Relaxed structures from a DFT study of the gas-phase silylation InCl3 + SiH4 → In(SiH3)Cl2 + HCl

They can include metastable forms and fragments. Learned potentials proposed many of the starting structures.

The products' complex (3 Cl, 4 H, 1 In and 1 Si atoms, singlet), relaxed in ωB97X-D3(BJ):
9
pbc="F F F"
In -0.661 -0.53 -0.43
Cl -1.773 -1.77 1.242
Cl 1.542 -2.105 0.415
Cl -0.979 -1.583 -2.473
Si 0.195 1.804 -0.037
H 0.592 -2.578 1.159
H 1.343 2.061 -0.941
H 0.63 1.922 1.377
H -0.889 2.779 -0.313
